Relaxed crystal structures

NaBF4 (P6422), relaxed in PBE:
{"group": "P6_422", "cell": {"a": 6.928, "c": 6.37}, "sites": [["Na", "3c", 0.5, 0, 0], ["B", "3d", 0.5, 0, 0.5], ["F", "12k", 0.1334, 0.449, 0.7026]]}

LiH2F3 (P3121), relaxed in PBE:
{"group": "P3_121", "cell": {"a": 5.857, "c": 6.829}, "sites": [["Li", "3a", 0.4524, 0, "1/3"], ["F", "3b", 0.2256, 0, "5/6"], ["F", "6c", 0.4078, 0.2676, 0.2079], ["H", "6c", 0.2084, 0.2349, 0.1946]]}

BeF2 (P3121), relaxed in PBE:
{"group": "P3_121", "cell": {"a": 4.889, "c": 12.237}, "sites": [["F", "3a", 0.9999, 0, "1/3"], ["F", "3b", 0.6809, 0, "5/6"], ["Be", "6c", 0.2616, 0.3305, 0.3752], ["F", "6c", 0.5746, 0.4259, 0.3117]]}

BeF2 (P3121), relaxed in PBE:
{"group": "P3_121", "cell": {"a": 6.898, "c": 6.614}, "sites": [["F", "3a", 0.3754, 0, "1/3"], ["F", "3b", 0.7363, 0, "5/6"], ["Be", "6c", 0.4634, 0.2252, 0.4495], ["F", "6c", 0.5759, 0.2151, 0.6515]]}

CaBeF4 (P6422), relaxed in PBE:
{"group": "P6_422", "cell": {"a": 6.927, "c": 6.402}, "sites": [["Ca", "3c", 0.5, 0, 0], ["Be", "3d", 0.5, 0, 0.5], ["F", "12k", 0.1416, 0.443, 0.6837]]}
